Relaxed surfaces of HfO2 (P21/c)

Miller indices refer to the conventional cell with roughly a = 5.1 Å, b = 5.2 Å, c = 5.3 Å, beta = 99.5°. A slab's termination, or an adsorbate's site, needn't be the most stable one. Unless it was free, the lattice is the bulk crystal's, which may come from another functional.

A (11-1) slab (16 Hf and 32 O atoms), relaxed in r2SCAN:
48
Lattice="6.7299 0 0 3.2244 6.5272 0 0 0 26.9254" pbc="T T F"
O 6.64 4.915 7.496
O 2.885 5.763 7.942
O 4.907 2.577 8.052
O 1.814 0.389 8.441
Hf 4.889 4.806 8.389
O 7.93 2.768 8.629
Hf 6.55 1.179 8.66
Hf 8.005 4.824 8.913
Hf 3.126 1.886 8.951
O 4.584 0.444 9.449
O 3.284 3.87 9.649
O 6.082 4.677 9.982
O 6.787 0.917 10.622
O 2.834 1.623 11.006
O 8.265 5.042 11.224
Hf 4.836 0.691 11.556
O 5.002 2.735 11.719
Hf 3.055 3.677 11.771
Hf 6.31 4.303 11.971
O 4.369 5.214 12.071
Hf 1.332 0.704 12.25
O 7.819 2.894 12.549
O 6.535 6.33 12.754
O 6.146 0.547 13.113
O 3.246 3.303 13.812
O 6.082 4.047 14.172
O 1.573 0.956 14.376
Hf 8.06 3.146 14.675
O 8.247 5.163 14.854
Hf 6.306 6.074 14.955
Hf 6.337 0.172 15.154
O 4.39 1.115 15.207
Hf 4.556 3.159 15.369
O 4.351 5.335 15.701
O 6.558 2.227 15.919
O 2.605 2.933 16.304
O 6.534 5.7 16.944
O 9.332 6.507 17.277
O 4.808 3.405 17.476
Hf 6.266 1.963 17.975
Hf 4.611 5.553 18.013
O 1.462 1.082 18.297
Hf 2.842 2.671 18.266
O 7.578 3.46 18.484
Hf 7.727 5.571 18.536
O 4.485 1.273 18.873
O 3.002 4.614 18.983
O 5.976 5.462 19.43

A (111) slab (16 Hf and 32 O atoms), relaxed in r2SCAN:
48
Lattice="7.2802 0 0 -3.0745 6.741 0 0 0 25.827" pbc="T T F"
O 0.876 3.194 7.594
O 3.159 1.34 7.922
O 5.255 3.893 7.861
O 6.644 0.502 8.122
Hf 1.206 1.491 8.53
Hf 4.906 1.916 8.603
Hf -0.138 4.425 8.778
Hf 3.841 5.195 8.87
O 1.78 5.194 9.237
O -1.531 6.076 9.191
O -0.432 2.656 9.708
O 3.882 3.319 9.834
O 4.645 0.936 10.379
O 1.723 1.591 10.568
O 3.769 5.857 10.807
O -0.117 4.908 10.988
Hf 1.744 5.883 11.299
Hf -1.615 6.379 11.423
Hf 3.596 2.335 11.585
Hf 0.196 2.8 11.698
O 2.086 3.787 12.016
O 5.476 2.817 12.18
O 3.276 0.367 12.444
O 0.386 1.031 12.651
O -2.048 5.39 13.176
O 2.343 6.054 13.383
O 0.143 3.604 13.647
O 3.532 2.633 13.811
Hf 5.422 3.621 14.129
Hf 2.022 4.086 14.242
Hf 7.233 0.042 14.404
Hf 3.875 0.538 14.528
O 5.735 1.513 14.839
O 1.85 0.563 15.02
O 3.895 4.83 15.259
O 0.974 5.485 15.448
O 1.736 3.101 15.993
O -1.229 3.765 16.118
O -0.131 0.345 16.636
O 3.838 1.227 16.59
Hf 1.778 1.226 16.957
Hf 5.757 1.996 17.049
Hf 0.712 4.504 17.224
Hf 4.413 4.93 17.297
O -1.026 5.919 17.705
O 2.459 5.081 17.905
O 0.363 2.528 17.966
O 4.742 3.227 18.233

A (11-2) slab (20 Hf and 40 O atoms), relaxed in r2SCAN:
60
Lattice="7.2802 0 0 0.7063 8.4637 0 0 0 27.3615" pbc="T T F"
O 1.327 4.699 7.728
O 3.504 2.347 7.942
O 4.937 4.764 8.211
Hf 6.877 4.216 8.564
O 6.409 2.135 8.711
Hf 3.083 4.114 8.668
Hf 4.408 1.385 9.384
O 2.449 0.751 9.826
O 1.164 3.302 9.846
O 5.127 7.706 9.82
Hf 0.518 1.358 10.057
O 6.953 5.392 10.192
O 4.042 3.076 10.379
O 1.237 7.738 10.386
O 2.791 5.293 10.646
Hf 3.302 7.332 10.734
O 5.945 0.952 10.979
Hf 6.665 7.225 11.144
Hf 0.83 4.3 11.627
O 0.849 1.998 12.031
O 4.815 6.207 12.021
Hf 4.223 4.171 12.067
O 6.239 3.67 12.207
O 0.556 6.108 12.529
O 3.394 8.282 12.484
Hf 6.218 1.671 13.012
O 4.243 2.214 12.951
O 2.344 3.872 13.039
O 6.353 8.077 13.144
Hf 2.371 1.641 13.456
Hf 4.484 7.078 13.906
O 0.502 0.642 14.217
O 4.511 4.847 14.323
Hf 0.637 7.047 14.35
O 2.612 6.505 14.41
O 6.299 2.611 14.832
O 3.461 0.437 14.877
O 0.616 5.048 15.155
O 2.04 2.512 15.341
Hf 2.632 4.547 15.294
O 6.006 6.721 15.331
Hf 6.026 4.419 15.734
Hf 0.19 1.494 16.218
O 0.91 7.767 16.382
Hf 3.553 1.386 16.627
O 4.064 3.425 16.715
O 5.618 0.98 16.975
O 2.813 5.643 16.982
O 7.182 3.327 17.17
Hf 6.338 7.36 17.305
O 1.728 1.013 17.542
O 5.692 5.417 17.515
O 4.406 7.968 17.536
Hf 2.448 7.334 17.978
Hf 3.772 4.605 18.693
O 7.727 6.584 18.651
Hf 7.258 4.502 18.798
O 1.918 3.955 19.15
O 3.351 6.372 19.42
O 5.528 4.019 19.634

A (110) slab (12 Hf and 24 O atoms), relaxed in r2SCAN:
36
Lattice="5.2963 0 0 -0.842 7.2313 0 0 0 24.4666" pbc="T T F"
O 1.318 6.005 7.636
O 4.107 6.095 7.579
O 3.811 3.13 7.711
O 1.107 2.524 7.917
Hf 0.984 0.451 7.965
Hf 0.041 4.367 8.089
O 2.645 0.763 9.071
Hf 2.782 6.187 9.181
Hf 2.765 2.797 9.327
O -0.024 0.326 9.598
O 1.509 4.472 9.659
O 4.171 4.556 9.78
O 3.958 2.355 11.099
O 1.296 2.284 11.175
O 2.786 6.61 11.267
Hf 0.098 4.032 11.457
Hf 0.033 0.632 11.645
O 0.135 6.068 11.806
O 1.794 4.297 12.661
Hf 2.738 2.502 12.822
Hf 1.831 6.334 13.009
O 4.439 3.756 13.2
O 1.475 0.851 13.291
O 4.109 0.78 13.367
O 3.054 5.81 14.686
O 0.419 5.894 14.808
O 2.795 2.808 14.869
Hf 0.005 0.338 15.139
Hf 4.442 4.178 15.286
O 0.126 2.371 15.396
Hf 1.888 5.999 16.378
O 1.663 0.611 16.549
Hf 1.786 2.683 16.502
O 4.256 0.004 16.755
O 0.611 4.361 16.83
O 3.117 4.27 16.888

A (21-1) slab (20 Hf and 40 O atoms), relaxed in r2SCAN:
60
Lattice="7.409 0 0 -0.4387 8.4818 0 0 0 25.4473" pbc="T T F"
O 2.6 1.023 7.027
O 0.675 3.321 7.669
O 4.395 3.62 7.967
Hf 4.071 1.638 8.123
O -0.124 7.885 8.142
Hf 0.923 1.3 8.158
O 3.137 6.233 8.384
O 6.164 1.786 8.603
Hf 2.416 4.436 8.618
Hf 6.444 4.014 8.776
O 2.514 2.27 9.246
O 0.66 5.285 9.171
O 5.646 5.79 9.497
O 4.242 0.331 9.747
Hf -0.063 7.025 9.905
Hf 3.915 6.673 10.145
O 0.689 0.797 10.228
O 3.125 4.704 10.471
O 6.776 3.335 10.594
Hf 6.037 1.328 10.76
O 1.875 7.363 10.863
Hf 2.61 1.083 11.064
O 5.7 7.737 11.151
O 4.331 2.301 11.371
O 1.856 2.719 12.007
O 0.05 5.787 12.003
O 3.876 6.193 12.327
Hf 3.577 3.967 12.36
Hf 0.173 3.757 12.519
O 6.752 1.779 12.597
O 3.076 0.299 12.85
Hf 1.808 6.802 12.928
O 5.513 4.366 13.12
Hf 5.813 6.592 13.087
O 1.931 4.772 13.444
O 0.125 7.84 13.441
O 5.059 8.258 14.077
O 3.689 2.822 14.296
Hf 7.218 0.995 14.383
O 0.106 3.196 14.584
Hf 3.791 0.749 14.687
O 2.613 7.224 14.853
O 6.264 5.855 14.977
O 1.73 1.281 15.219
Hf 5.475 3.886 15.302
Hf 2.043 3.534 15.542
O 5.586 1.746 15.7
O 3.743 4.769 15.95
O 6.876 8.289 16.201
O 1.32 5.274 16.277
Hf 2.945 6.545 16.671
O 3.664 0.291 16.845
Hf 6.973 6.123 16.829
O 6.253 4.326 17.064
Hf 5.757 0.439 17.324
Hf 1.496 0.778 17.289
O 2.105 2.674 17.305
O 4.995 6.939 17.48
O 1.306 7.238 17.778
O 7.228 1.054 18.42

A (102) slab (20 Hf and 40 O atoms), relaxed in r2SCAN:
60
Lattice="5.1809 0 0 0 12.2688 0 0 0 24.8371" pbc="T T F"
O 4.248 3.749 7.333
O 3.524 9.883 7.333
O 3.815 0.817 7.92
Hf 2.95 5.151 7.905
O 3.956 6.951 7.92
Hf 4.822 11.285 7.905
O 1.137 0.606 8.246
O 1.453 6.74 8.246
Hf 0.001 2.38 8.471
Hf 2.589 8.514 8.471
O 1.615 3.768 8.615
O 0.975 9.902 8.615
Hf 2.65 0.588 9.68
O 3.642 5.153 9.725
Hf 5.121 6.722 9.68
O 4.13 11.288 9.725
O 3.844 2.373 10.012
O 3.928 8.508 10.012
O 1.192 2.046 10.465
O 1.399 8.18 10.465
Hf 2.327 3.816 10.698
Hf 0.263 9.951 10.698
O 0.987 5.314 10.801
O 1.604 11.448 10.801
O 3.432 0.665 11.785
O 4.339 6.799 11.785
Hf 4.921 1.996 12.038
Hf 2.851 8.131 12.038
O 3.851 3.863 12.211
O 3.92 9.997 12.211
O 1.33 3.563 12.626
O 1.26 9.697 12.626
Hf 0.26 5.429 12.8
Hf 2.33 11.564 12.8
O 0.842 0.626 13.052
O 1.749 6.761 13.052
O 4.194 2.112 14.037
O 3.577 8.246 14.037
Hf 2.854 3.609 14.139
Hf 4.918 9.744 14.139
O 3.989 5.379 14.372
O 3.782 11.514 14.372
O 1.337 5.052 14.825
O 1.253 11.187 14.825
O 1.539 2.272 15.112
O 1.051 8.407 15.112
Hf 0.06 0.703 15.157
Hf 2.531 6.837 15.157
O 3.565 3.657 16.222
O 4.206 9.792 16.222
Hf 5.179 5.046 16.366
Hf 2.592 11.18 16.366
O 3.728 0.685 16.591
O 4.043 6.82 16.591
O 1.224 0.474 16.917
Hf 2.231 2.275 16.932
O 1.366 6.608 16.917
Hf 0.359 8.409 16.932
O 0.933 3.677 17.504
O 1.657 9.811 17.504

A (001) slab (8 Hf and 16 O atoms), relaxed in r2SCAN:
24
Lattice="5.1146 0 0 0 5.1809 0 0 0 25.2227" pbc="T T F"
O 2.363 1.506 7.64
O 4.721 4.156 7.878
Hf 1.117 0.25 8.528
Hf 3.529 2.808 8.718
O 4.958 1.523 9.3
O 1.96 3.896 9.612
O 2.21 1.221 10.248
O 4.293 3.606 10.604
Hf 0.745 2.367 11.115
Hf 3.053 4.943 11.448
O 4.613 1.025 11.947
O 1.509 3.861 12.349
O 1.862 1.32 12.874
O 3.873 4.156 13.275
Hf 0.318 0.238 13.774
Hf 2.626 2.814 14.107
O 4.193 1.575 14.619
O 1.161 3.96 14.975
O 1.411 1.285 15.611
O 3.527 3.658 15.923
Hf 4.956 2.373 16.505
Hf 2.254 4.93 16.695
O 3.764 1.025 17.345
O 1.008 3.674 17.582

A (021) slab (20 Hf and 40 O atoms), relaxed in r2SCAN:
60
Lattice="5.1146 0 0 1.7438 11.6621 0 0 0 26.6553" pbc="T T F"
O 2.767 5.587 7.577
O 0.738 3.186 7.749
O 3.976 11.347 7.671
Hf 1.451 1.409 8.382
Hf 3.973 6.852 8.522
O 3.14 8.703 8.655
Hf 1.714 4.484 8.839
O 2.881 2.695 8.911
O 5.546 8.218 9.081
Hf 4.553 10.154 9.173
O 5.089 5.485 9.596
O 5.168 1.384 9.842
O 2.73 6.5 10.012
O 2.373 0.398 10.07
O 6.394 10.418 10.14
Hf 1.958 8.445 10.423
Hf 3.481 2.173 10.792
O 2.357 4.096 10.923
O 3.575 9.761 11.07
Hf 0.738 0.008 11.319
Hf 3.928 5.482 11.487
O 4.705 3.527 11.682
O 5.989 8.428 12.145
O 4.202 0.782 12.219
O 1.848 1.794 12.185
O 3.281 7.402 12.237
O 5.65 5.739 12.54
Hf 1.289 3.741 12.814
Hf 4.269 9.135 13.052
O 3.138 11.074 13.267
O 2.848 5.115 13.388
Hf 1.717 7.054 13.603
Hf 2.954 0.786 13.842
O 5.451 10.449 14.116
O 5.155 3.745 14.436
O 2.706 8.786 14.418
O 2.395 2.732 14.47
O 5.112 7.76 14.51
O 4.653 1 14.973
Hf 2.059 10.706 15.169
Hf 3.505 4.518 15.337
O 2.412 6.427 15.585
O 1.886 0.43 15.732
Hf 0.761 2.353 15.864
Hf 4.028 7.744 16.233
O 4.707 5.77 16.515
O 1.87 4.128 16.585
O 3.256 9.689 16.643
O 4.189 3.142 16.814
O 6.012 10.704 17.059
Hf 1.434 6.035 17.482
O 5.555 7.97 17.574
O 1.362 1.831 17.744
Hf 2.529 0.042 17.816
O 2.846 7.486 18
Hf 2.014 9.336 18.133
Hf 2.791 3.117 18.274
O 3.504 1.341 18.906
O 2.01 4.841 18.984
O 3.219 10.601 19.078

A (211) slab (24 Hf and 48 O atoms), relaxed in r2SCAN:
72
Lattice="7.409 0 0 -0.7651 9.4544 0 0 0 28.2381" pbc="T T F"
O 1.629 6.592 7.66
O 3.432 4.668 8.532
O 3.601 8.757 8.536
Hf 3.344 6.584 8.828
Hf 0.187 6.927 8.869
O 0.029 8.923 8.912
O 5.462 7.038 9.14
O 2.839 2.005 9.376
O 5.661 3.261 9.54
Hf 2.747 0.107 9.614
Hf 5.334 9.129 9.732
Hf 3.802 3.574 10.1
O 1.81 7.289 10.097
O -0.047 5.503 10.379
O 7 1.271 10.678
Hf -0.258 3.306 10.842
O 3.77 5.761 10.843
O 4.452 0.031 10.896
O 1.771 3.896 11.344
O 6.068 8.24 11.423
O 1.962 0.196 11.504
Hf 5.685 6.218 11.587
Hf 1.721 6.002 11.793
O 5.698 4.128 11.996
O 3.772 2.369 12.383
Hf 0.254 0.401 12.554
Hf 3.653 0.183 12.771
O 0.143 2.51 12.845
O 2.54 7.613 12.788
O 0.021 6.247 12.854
O 5.622 0.72 13.369
Hf 2.139 3.138 13.442
O 4.979 6.536 13.439
O 2.523 5.14 13.502
Hf 5.48 2.869 13.671
O 1.983 0.959 13.916
O -0.604 8.668 14.322
Hf 3.308 6.758 14.567
O 6.265 4.487 14.736
O 3.809 3.091 14.799
Hf 6.648 6.489 14.796
O 3.165 8.907 14.869
O 1.358 3.38 15.384
O 1.235 7.117 15.394
O 6.248 2.014 15.45
Hf 5.134 9.444 15.467
Hf 1.124 9.226 15.684
O 5.016 7.258 15.855
O 3.089 5.499 16.242
Hf 7.067 3.625 16.445
Hf 3.102 3.409 16.651
O -0.583 9.431 16.734
O 2.72 1.387 16.815
O -0.392 5.731 16.894
O 5.101 0.141 17.342
O 5.017 3.866 17.396
Hf 1.637 6.321 17.396
O 1.788 8.356 17.56
O 1.425 4.125 17.859
O 6.977 2.338 18.141
Hf 4.986 6.053 18.138
Hf 3.454 0.498 18.506
Hf 6.805 0.065 18.624
O 3.127 6.366 18.698
O 5.949 7.622 18.862
O 3.325 2.589 19.098
O 1.349 0.704 19.326
Hf 1.191 2.7 19.369
Hf 5.444 3.043 19.41
O 5.186 0.87 19.702
O 5.355 4.959 19.707
O 7.158 3.035 20.578

A (31-1) slab (28 Hf and 56 O atoms), relaxed in r2SCAN:
84
Lattice="7.409 0 0 3.3474 11.6689 0 0 0 27.1737" pbc="T T F"
O 2.657 1.058 7.179
O 4.043 10.777 8.037
O 8.1 3.143 8.26
Hf 0.968 1.053 8.352
Hf 4.103 1.421 8.402
O 4.419 3.382 8.654
O 6.197 1.425 8.859
O 9.397 9.013 8.885
Hf 2.406 4.072 9.401
Hf 6.457 3.619 9.475
O 3.163 5.859 9.475
O 2.499 1.801 9.604
O 7.026 7.527 9.633
Hf 3.626 9.793 9.685
O 7.585 11.487 9.732
Hf 7.789 9.321 9.943
O 8.051 4.839 10.054
O 0.626 0.184 10.329
O 5.665 9.888 10.538
O 5.633 5.165 10.59
Hf 6.014 0.662 10.98
O 6.802 2.611 11.138
O 9.466 10.242 11.09
Hf 2.591 0.333 11.18
Hf 7.31 6.349 11.178
O 3.057 4.003 11.283
Hf 3.903 6.011 11.296
O 3.811 8.161 11.275
O 4.303 1.51 11.67
O 7.68 8.515 11.867
O 1.874 6.533 12.118
O 1.838 1.75 12.421
O 5.692 6.853 12.527
Hf 5.573 8.965 12.479
Hf 9.623 8.682 12.665
O 6.458 10.912 12.763
O 6.706 0.725 12.88
Hf 3.57 2.938 12.99
O 7.466 4.774 12.965
Hf 7.577 2.676 13.131
O 3.895 9.862 13.208
O 3.875 5.11 13.371
O 5.515 3.18 13.803
Hf 1.813 5.614 14.042
O 8.842 10.097 13.966
O 1.923 3.516 14.209
Hf 5.82 5.352 14.184
O 2.684 7.565 14.293
O 6.279 9.047 14.411
Hf 10.523 11.277 14.508
O 3.697 1.437 14.647
Hf 7.164 10.994 14.694
O 7.552 6.54 14.752
O 7.515 1.757 15.056
O 5.057 11.444 15.306
O 5.087 6.78 15.504
O 5.579 0.129 15.899
Hf 5.487 2.279 15.878
O 6.332 4.287 15.891
Hf 2.08 1.941 15.996
O 2.588 5.679 16.035
Hf 6.798 7.957 15.994
O 3.271 9.717 16.084
Hf 3.375 7.628 16.193
O 3.757 3.125 16.584
O 7.072 10.071 16.636
O 8.764 8.106 16.844
O 1.338 3.451 17.119
Hf 4.948 10.638 17.231
O 5.151 8.472 17.442
O 2.364 0.763 17.541
Hf 9.111 10.165 17.488
O 6.89 6.489 17.57
O 6.226 2.431 17.699
Hf 2.933 4.671 17.699
Hf 6.983 4.218 17.773
O 3.192 6.865 18.314
O 3.34 10.946 18.288
O 4.971 4.908 18.519
Hf 5.286 6.869 18.771
Hf 8.421 7.237 18.822
O 8.698 5.146 18.914
O 8.694 9.182 19.137
O 6.732 7.232 19.995
